Relaxed structures: Fm-3m Pt(100) on F-43m BN(110)

6 cells of Pt(100) on 5 of BN(110), with [01-3] along [1-11]; the film is strained by +2.6% and −3.3% in the plane and +0.8% along its normal. The learned potential PET-MAD placed the film on the substrate, for up to three pairs of terminations. DFT then relaxed up to 6 Å on each side of the interface, with the rest of the substrate held and the rest of the film rigid, and the same atoms of each slab alone.

The strained slab of Fm-3m Pt(100) alone (Pt36), relaxed in r2SCAN+rVV10:
36
Lattice="-5.1061 3.6106 0 -2.5531 -7.2211 0 0 0 23.04" pbc="T T F"
Pt -3.318 -5.872 6.66
Pt -4.594 -3.465 6.66
Pt -2.041 -2.262 6.66
Pt -5.87 -1.057 6.66
Pt -3.317 0.146 6.66
Pt -4.595 2.553 6.66
Pt -5.231 -5.27 8.579
Pt -2.678 -4.067 8.578
Pt -6.508 -2.863 8.578
Pt -3.955 -1.66 8.579
Pt -1.402 -0.456 8.579
Pt -5.231 0.747 8.579
Pt -3.315 -5.873 10.536
Pt -4.592 -3.466 10.536
Pt -2.039 -2.262 10.537
Pt -5.868 -1.059 10.536
Pt -3.315 0.145 10.537
Pt -4.592 2.552 10.536
Pt -5.229 -5.271 12.505
Pt -2.676 -4.068 12.505
Pt -6.505 -2.864 12.505
Pt -3.952 -1.661 12.505
Pt -1.399 -0.457 12.505
Pt -5.229 0.746 12.505
Pt -3.314 -5.872 14.479
Pt -4.591 -3.465 14.479
Pt -2.037 -2.262 14.479
Pt -5.867 -1.058 14.479
Pt -3.314 0.146 14.479
Pt -4.59 2.553 14.479
Pt -5.231 -5.268 16.407
Pt -2.678 -4.065 16.407
Pt -6.507 -2.861 16.407
Pt -3.954 -1.658 16.407
Pt -1.401 -0.454 16.407
Pt -5.231 0.75 16.407
